Relaxed surfaces of Ni15Zn12Al2As2 (R-3m)

Miller indices refer to the conventional cell with roughly a = 4.0 Å, c = 83.0 Å. A slab's termination, or an adsorbate's site, needn't be the most stable one. Unless it was free, the lattice is the bulk crystal's, which may come from another functional.

A (0001) slab (2 Al, 2 As, 15 Ni and 12 Zn atoms), relaxed in RPBE:
31
Lattice="4.0182 0 0 -2.0091 3.4798 0 0 0 39.1189" pbc="T T F"
As 0 0 6.776
Ni 0 2.32 7.527
Zn 2.009 1.16 8.388
Ni 0 0 9.285
Al 0 2.32 10.11
Ni 2.009 1.16 10.965
Zn 0 0 11.844
Ni 0 2.32 12.682
Zn 2.009 1.16 13.557
Ni 0 0 14.406
Zn 0 2.32 15.274
Ni 2.009 1.16 16.128
Zn 0 0 16.983
Ni 0 2.32 17.853
Zn 2.009 1.16 18.698
Ni 0 0 19.559
Zn 0 2.32 20.421
Ni 2.009 1.16 21.266
Zn 0 0 22.136
Ni 0 2.32 22.991
Zn 2.009 1.16 23.845
Ni 0 0 24.713
Zn 0 2.32 25.561
Ni 2.009 1.16 26.437
Zn 0 0 27.275
Ni 0 2.32 28.154
Al 2.009 1.16 29.009
Ni 0 0 29.834
Zn 0 2.32 30.731
Ni 2.009 1.16 31.592
As 0 0 32.343

A (0001) slab with H added as an adsorbate (6 Al, 6 As, 1 H, 45 Ni and 36 Zn atoms), relaxed in RPBE with the first 48 atoms held:
94
Lattice="0 6.9596 0 -6.0272 3.4798 0 0 0 39.1189" pbc="T T F"
As 0 0 5.526
As -2.009 3.48 5.526
As -4.018 6.96 5.526
Ni -4.018 2.32 6.277
Ni 0 2.32 6.277
Ni -2.009 5.8 6.277
Zn -2.009 1.16 7.138
Zn -4.018 4.64 7.138
Zn 0 4.64 7.138
Ni 0 0 8.035
Ni -2.009 3.48 8.035
Ni -4.018 6.96 8.035
Al -4.018 2.32 8.86
Al 0 2.32 8.86
Al -2.009 5.8 8.86
Ni -2.009 1.16 9.715
Ni -4.018 4.64 9.715
Ni 0 4.64 9.715
Zn 0 0 10.594
Zn -2.009 3.48 10.594
Zn -4.018 6.96 10.594
Ni -4.018 2.32 11.432
Ni 0 2.32 11.432
Ni -2.009 5.8 11.432
Zn -2.009 1.16 12.307
Zn -4.018 4.64 12.307
Zn 0 4.64 12.307
Ni 0 0 13.156
Ni -2.009 3.48 13.156
Ni -4.018 6.96 13.156
Zn -4.018 2.32 14.024
Zn 0 2.32 14.024
Zn -2.009 5.8 14.024
Ni -2.009 1.16 14.878
Ni -4.018 4.64 14.878
Ni 0 4.64 14.878
Zn 0 0 15.733
Zn -2.009 3.48 15.733
Zn -4.018 6.96 15.733
Ni -4.018 2.32 16.603
Ni 0 2.32 16.603
Ni -2.009 5.8 16.603
Zn -2.009 1.16 17.448
Zn -4.018 4.64 17.448
Zn 0 4.64 17.448
Ni 0 0 18.309
Ni -2.009 3.48 18.309
Ni -4.018 6.96 18.309
Zn -4.019 2.32 19.171
Zn 0 2.32 19.172
Zn -2.01 5.801 19.171
Ni -2.011 1.162 20.016
Ni -4.018 4.64 20.019
Ni -0.003 4.64 20.016
Zn -2.01 3.481 20.892
Zn -4.021 6.962 20.884
Zn -0.003 6.961 20.884
Ni 0 2.32 21.745
Ni -2.013 5.803 21.744
Ni -4.023 9.281 21.744
Zn -2.013 1.166 22.596
Zn -4.019 4.64 22.599
Zn -0.007 4.64 22.596
Ni -2.013 3.482 23.476
Ni -4.023 6.964 23.46
Ni -0.006 6.962 23.46
Zn -0.003 2.322 24.315
Zn -2.017 5.808 24.316
Zn -4.03 9.283 24.316
Ni -2.018 1.173 25.194
Ni -4.023 4.642 25.197
Ni -0.016 4.641 25.194
Zn -4.03 6.968 26.024
Zn -0.013 6.966 26.024
Zn -2.021 3.487 26.053
Ni -4.037 2.331 26.913
Ni -0.007 2.324 26.913
Ni -2.028 5.81 26.913
Al -2.027 1.177 27.751
Al -4.022 4.642 27.768
Al -0.024 4.647 27.751
Ni -4.037 6.984 28.597
Ni -0.031 6.964 28.597
Ni -2.008 3.479 28.666
Zn -4.049 2.359 29.482
Zn -5.984 5.774 29.468
Zn -2.058 5.807 29.482
Ni -2.036 1.181 30.302
Ni -0.031 4.652 30.302
Ni -4.023 4.643 30.51
As -4.05 7.019 31.109
As -0.068 6.957 31.109
As -1.912 3.424 31.191
H -3.386 4.275 31.872

A (0001) slab with H added as an adsorbate (6 Al, 6 As, 1 H, 45 Ni and 36 Zn atoms), relaxed in RPBE with the first 48 atoms held:
94
Lattice="0 6.9596 0 -6.0272 3.4798 0 0 0 39.1189" pbc="T T F"
As 0 0 5.526
As -2.009 3.48 5.526
As -4.018 6.96 5.526
Ni -4.018 2.32 6.277
Ni 0 2.32 6.277
Ni -2.009 5.8 6.277
Zn -2.009 1.16 7.138
Zn -4.018 4.64 7.138
Zn 0 4.64 7.138
Ni 0 0 8.035
Ni -2.009 3.48 8.035
Ni -4.018 6.96 8.035
Al -4.018 2.32 8.86
Al 0 2.32 8.86
Al -2.009 5.8 8.86
Ni -2.009 1.16 9.715
Ni -4.018 4.64 9.715
Ni 0 4.64 9.715
Zn 0 0 10.594
Zn -2.009 3.48 10.594
Zn -4.018 6.96 10.594
Ni -4.018 2.32 11.432
Ni 0 2.32 11.432
Ni -2.009 5.8 11.432
Zn -2.009 1.16 12.307
Zn -4.018 4.64 12.307
Zn 0 4.64 12.307
Ni 0 0 13.156
Ni -2.009 3.48 13.156
Ni -4.018 6.96 13.156
Zn -4.018 2.32 14.024
Zn 0 2.32 14.024
Zn -2.009 5.8 14.024
Ni -2.009 1.16 14.878
Ni -4.018 4.64 14.878
Ni 0 4.64 14.878
Zn 0 0 15.733
Zn -2.009 3.48 15.733
Zn -4.018 6.96 15.733
Ni -4.018 2.32 16.603
Ni 0 2.32 16.603
Ni -2.009 5.8 16.603
Zn -2.009 1.16 17.448
Zn -4.018 4.64 17.448
Zn 0 4.64 17.448
Ni 0 0 18.309
Ni -2.009 3.48 18.309
Ni -4.018 6.96 18.309
Zn -4.018 2.321 19.172
Zn 0 2.321 19.172
Zn -2.009 5.8 19.172
Ni -2.009 1.161 20.018
Ni -4.018 4.641 20.018
Ni 0 4.641 20.019
Zn 0 0.003 20.887
Zn -2.01 3.482 20.888
Zn -4.017 6.961 20.888
Ni -4.019 2.322 21.746
Ni 0 2.323 21.745
Ni -2.008 5.802 21.746
Zn -2.009 1.163 22.599
Zn -4.018 4.643 22.599
Zn 0 4.642 22.599
Ni 0 0.004 23.466
Ni -2.01 3.483 23.467
Ni -4.017 6.963 23.467
Zn -4.018 2.324 24.319
Zn 0 2.323 24.318
Zn -2.009 5.804 24.319
Ni -2.009 1.165 25.198
Ni -4.018 4.645 25.198
Ni 0 4.644 25.193
Zn 0 0.004 26.035
Zn -2.009 3.485 26.037
Zn -4.019 6.965 26.037
Ni -4.022 2.323 26.92
Ni 0 2.328 26.919
Ni -2.006 5.803 26.92
Al -2.009 1.166 27.751
Al -4.018 4.645 27.751
Al 0 4.644 27.761
Ni 0 0.026 28.621
Ni -2.028 3.475 28.625
Ni -3.999 6.955 28.625
Zn 0 2.385 29.493
Zn -1.955 5.775 29.494
Zn -4.072 9.255 29.494
Ni -2.009 1.167 30.283
Ni -4.018 4.647 30.283
Ni 0 4.641 30.628
As 0 0.081 31.132
As -2.077 3.447 31.136
As -3.95 6.927 31.136
H 0 4.615 32.101

A (0001) slab with CO added as an adsorbate (6 Al, 6 As, 1 C, 45 Ni, 1 O and 36 Zn atoms), relaxed in RPBE with the first 48 atoms held:
95
Lattice="0 6.9596 0 -6.0272 3.4798 0 0 0 39.1189" pbc="T T F"
As 0 0 5.526
As -2.009 3.48 5.526
As -4.018 6.96 5.526
Ni -4.018 2.32 6.277
Ni 0 2.32 6.277
Ni -2.009 5.8 6.277
Zn -2.009 1.16 7.138
Zn -4.018 4.64 7.138
Zn 0 4.64 7.138
Ni 0 0 8.035
Ni -2.009 3.48 8.035
Ni -4.018 6.96 8.035
Al -4.018 2.32 8.86
Al 0 2.32 8.86
Al -2.009 5.8 8.86
Ni -2.009 1.16 9.715
Ni -4.018 4.64 9.715
Ni 0 4.64 9.715
Zn 0 0 10.594
Zn -2.009 3.48 10.594
Zn -4.018 6.96 10.594
Ni -4.018 2.32 11.432
Ni 0 2.32 11.432
Ni -2.009 5.8 11.432
Zn -2.009 1.16 12.307
Zn -4.018 4.64 12.307
Zn 0 4.64 12.307
Ni 0 0 13.156
Ni -2.009 3.48 13.156
Ni -4.018 6.96 13.156
Zn -4.018 2.32 14.024
Zn 0 2.32 14.024
Zn -2.009 5.8 14.024
Ni -2.009 1.16 14.878
Ni -4.018 4.64 14.878
Ni 0 4.64 14.878
Zn 0 0 15.733
Zn -2.009 3.48 15.733
Zn -4.018 6.96 15.733
Ni -4.018 2.32 16.603
Ni 0 2.32 16.603
Ni -2.009 5.8 16.603
Zn -2.009 1.16 17.448
Zn -4.018 4.64 17.448
Zn 0 4.64 17.448
Ni 0 0 18.309
Ni -2.009 3.48 18.309
Ni -4.018 6.96 18.309
Zn -4.019 2.322 19.172
Zn -6.027 5.799 19.172
Zn -2.011 5.799 19.172
Ni -2.01 1.161 20.016
Ni -4.019 4.641 20.024
Ni -0.001 4.641 20.016
Zn -2.008 3.48 20.886
Zn -4.02 6.964 20.887
Zn -0.004 6.96 20.886
Ni -4.02 2.326 21.746
Ni -6.026 5.799 21.747
Ni -2.015 5.799 21.745
Zn -2.012 1.162 22.59
Zn -4.021 4.642 22.609
Zn -0.003 4.642 22.59
Ni -2.005 3.478 23.464
Ni -4.022 6.969 23.465
Ni -0.01 6.959 23.464
Zn -4.021 2.333 24.327
Zn -6.022 5.797 24.328
Zn -2.021 5.797 24.327
Ni -2.013 1.162 25.17
Ni -4.021 4.642 25.211
Ni -0.004 4.643 25.17
Zn -1.998 3.474 26.029
Zn -4.022 6.979 26.029
Zn -0.018 6.954 26.029
Ni -4.022 2.356 26.956
Ni -6.002 5.786 26.956
Ni -2.042 5.786 26.955
Al -2.014 1.163 27.703
Al -0.004 4.643 27.703
Al -4.022 4.643 27.762
Ni -1.921 3.43 28.595
Ni -0.096 6.91 28.595
Ni -4.023 7.069 28.596
Zn -4.023 2.56 29.593
Zn -5.828 5.685 29.593
Zn -2.218 5.685 29.593
Ni -2.013 1.164 30.187
Ni -0.005 4.642 30.187
As -1.902 3.419 31.105
As -0.117 6.897 31.105
As -4.022 7.093 31.106
Ni -4.022 4.643 31.391
C -4.028 4.647 33.183
O -4.031 4.649 34.339

A (0001) slab (6 Al, 6 As, 45 Ni and 36 Zn atoms), relaxed in RPBE with the first 48 atoms held:
93
Lattice="0 6.9596 0 -6.0272 3.4798 0 0 0 39.1189" pbc="T T F"
As 0 0 5.526
As -2.009 3.48 5.526
As -4.018 6.96 5.526
Ni -4.018 2.32 6.277
Ni 0 2.32 6.277
Ni -2.009 5.8 6.277
Zn -2.009 1.16 7.138
Zn -4.018 4.64 7.138
Zn 0 4.64 7.138
Ni 0 0 8.035
Ni -2.009 3.48 8.035
Ni -4.018 6.96 8.035
Al -4.018 2.32 8.86
Al 0 2.32 8.86
Al -2.009 5.8 8.86
Ni -2.009 1.16 9.715
Ni -4.018 4.64 9.715
Ni 0 4.64 9.715
Zn 0 0 10.594
Zn -2.009 3.48 10.594
Zn -4.018 6.96 10.594
Ni -4.018 2.32 11.432
Ni 0 2.32 11.432
Ni -2.009 5.8 11.432
Zn -2.009 1.16 12.307
Zn -4.018 4.64 12.307
Zn 0 4.64 12.307
Ni 0 0 13.156
Ni -2.009 3.48 13.156
Ni -4.018 6.96 13.156
Zn -4.018 2.32 14.024
Zn 0 2.32 14.024
Zn -2.009 5.8 14.024
Ni -2.009 1.16 14.878
Ni -4.018 4.64 14.878
Ni 0 4.64 14.878
Zn 0 0 15.733
Zn -2.009 3.48 15.733
Zn -4.018 6.96 15.733
Ni -4.018 2.32 16.603
Ni 0 2.32 16.603
Ni -2.009 5.8 16.603
Zn -2.009 1.16 17.448
Zn -4.018 4.64 17.448
Zn 0 4.64 17.448
Ni 0 0 18.309
Ni -2.009 3.48 18.309
Ni -4.018 6.96 18.309
Zn -4.018 2.32 19.17
Zn 0 2.32 19.17
Zn -2.009 5.8 19.17
Ni -2.009 1.16 20.013
Ni -4.018 4.64 20.014
Ni 0 4.64 20.013
Zn 0 0 20.884
Zn -2.009 3.48 20.884
Zn -4.018 6.961 20.884
Ni -4.018 2.321 21.741
Ni 0 2.32 21.741
Ni -2.01 5.8 21.741
Zn -2.009 1.16 22.591
Zn -4.019 4.641 22.593
Zn -0.001 4.64 22.591
Ni 0 0.001 23.462
Ni -2.01 3.481 23.462
Ni -4.019 6.961 23.463
Zn -4.019 2.321 24.309
Zn 0 2.321 24.309
Zn -2.01 5.8 24.308
Ni -2.01 1.161 25.189
Ni -4.019 4.641 25.19
Ni -0.001 4.641 25.189
Zn -0.001 0.001 26.027
Zn -2.009 3.48 26.027
Zn -4.019 6.961 26.027
Ni -4.019 2.323 26.906
Ni -6.026 5.8 26.906
Ni -2.011 5.8 26.906
Al -2.01 1.161 27.759
Al -4.019 4.641 27.769
Al -0.001 4.641 27.759
Ni -2.006 3.479 28.594
Ni -4.019 6.965 28.594
Ni -0.005 6.959 28.593
Zn -4.019 2.324 29.478
Zn -6.025 5.799 29.478
Zn -2.012 5.799 29.478
Ni -2.01 1.161 30.351
Ni -4.019 4.641 30.372
Ni -0.001 4.641 30.351
As -0.001 0.001 31.11
As -2.009 3.48 31.111
As -4.019 6.961 31.111
